Relaxed structures: NiAl(110) on MoC(10−10) (tungsten carbide structure)

The metal film is strained to fit the substrate, and the learned potential PET-MAD placed it. DFT then relaxed the substrate's upper half and the film's two nearest planes, with the rest of the film rigid.

The substrate's slab alone (36 C and 36 Mo atoms), relaxed in r2SCAN+rVV10:
72
Lattice="-8.7179 0 0 2.906 -8.4446 0 0 0 26.9959" pbc="T T F"
C -5.808 -8.444 5.5
C -2.901 -8.444 5.5
C 0.005 -8.444 5.5
C -5.808 -5.629 5.5
C -2.901 -5.629 5.5
C 0.005 -5.629 5.5
C -5.808 -2.814 5.5
C -2.901 -2.814 5.5
C 0.005 -2.814 5.5
Mo -4.354 -7.036 5.885
Mo -1.448 -7.036 5.885
Mo 1.458 -7.036 5.885
Mo -7.26 -4.221 5.885
Mo -4.354 -4.221 5.885
Mo -1.448 -4.221 5.885
Mo -7.26 -1.406 5.885
Mo -4.354 -1.406 5.885
Mo -1.448 -1.406 5.885
Mo -5.812 -5.63 8.004
Mo -2.906 -5.63 8.004
Mo 0 -5.63 8.004
Mo -5.812 -2.815 8.004
Mo -2.906 -2.815 8.004
Mo 0 -2.815 8.004
Mo -5.812 0 8.004
Mo -2.906 0 8.004
Mo 0 0 8.004
C -4.359 -7.037 8.832
C -1.453 -7.037 8.832
C 1.453 -7.037 8.832
C -4.359 -4.222 8.832
C -1.453 -4.222 8.832
C 1.453 -4.222 8.832
C -7.265 -1.407 8.832
C -4.359 -1.407 8.832
C -1.453 -1.407 8.832
Mo -4.359 -5.63 10.523
Mo -1.453 -5.63 10.523
Mo 1.453 -5.63 10.523
Mo -7.265 -2.815 10.523
Mo -4.359 -2.815 10.523
Mo -1.453 -2.815 10.523
Mo -7.265 -0.001 10.523
Mo -4.359 -0.001 10.523
Mo -1.453 -0.001 10.523
C -5.812 -7.038 11.349
C -2.906 -7.038 11.349
C 0 -7.038 11.349
C -5.812 -4.223 11.349
C -2.906 -4.223 11.349
C 0 -4.223 11.349
C -5.812 -1.408 11.349
C -2.906 -1.408 11.349
C 0 -1.408 11.349
Mo -5.812 -5.631 13.059
Mo -2.906 -5.631 13.059
Mo 0 -5.631 13.059
Mo -5.812 -2.816 13.059
Mo -2.906 -2.816 13.059
Mo 0 -2.816 13.059
Mo -5.812 -0.001 13.059
Mo -2.906 -0.001 13.059
Mo 0 -0.001 13.059
C -4.359 -7.038 13.657
C -1.453 -7.038 13.657
C 1.453 -7.038 13.657
C -4.359 -4.223 13.657
C -1.453 -4.223 13.657
C 1.453 -4.223 13.657
C -7.265 -1.408 13.657
C -4.359 -1.408 13.657
C -1.453 -1.408 13.657

The strained film alone (24 Al and 24 Ni atoms), relaxed in r2SCAN+rVV10:
48
Lattice="-8.7179 0 0 2.906 -8.4446 0 0 0 26.9959" pbc="T T F"
Al -4.245 -7.383 15.976
Al -0.37 -5.976 15.976
Al -5.213 -4.569 15.976
Al -1.339 -3.161 15.976
Al -6.182 -1.754 15.976
Al -2.308 -0.346 15.976
Ni -1.823 -8.087 16.14
Ni 2.052 -6.68 16.14
Ni -2.792 -5.272 16.14
Ni 1.083 -3.865 16.14
Ni -3.76 -2.457 16.14
Ni 0.114 -1.05 16.14
Al 2.536 -8.087 17.994
Ni 0.114 -7.383 18.022
Al -2.308 -6.68 17.994
Ni -4.729 -5.976 18.022
Al 1.567 -5.272 17.994
Ni -0.855 -4.569 18.022
Al -3.276 -3.865 17.994
Ni -5.698 -3.161 18.022
Al 0.598 -2.457 17.994
Ni -1.823 -1.754 18.022
Al -4.245 -1.05 17.994
Ni -6.667 -0.346 18.022
Ni -1.823 -8.087 19.958
Al -4.245 -7.383 19.958
Ni 2.052 -6.679 19.958
Al -0.37 -5.976 19.958
Ni -2.792 -5.272 19.958
Al -5.213 -4.568 19.958
Ni 1.083 -3.864 19.958
Al -1.339 -3.161 19.958
Ni -3.76 -2.457 19.958
Al -6.182 -1.753 19.958
Ni 0.114 -1.05 19.958
Al -2.307 -0.346 19.958
Al 2.536 -8.087 21.979
Ni 0.114 -7.383 21.979
Al -2.307 -6.679 21.979
Ni -4.729 -5.976 21.979
Al 1.567 -5.272 21.979
Ni -0.854 -4.568 21.979
Al -3.276 -3.864 21.979
Ni -5.698 -3.161 21.979
Al 0.599 -2.457 21.979
Ni -1.823 -1.753 21.979
Al -4.245 -1.05 21.979
Ni -6.666 -0.346 21.979
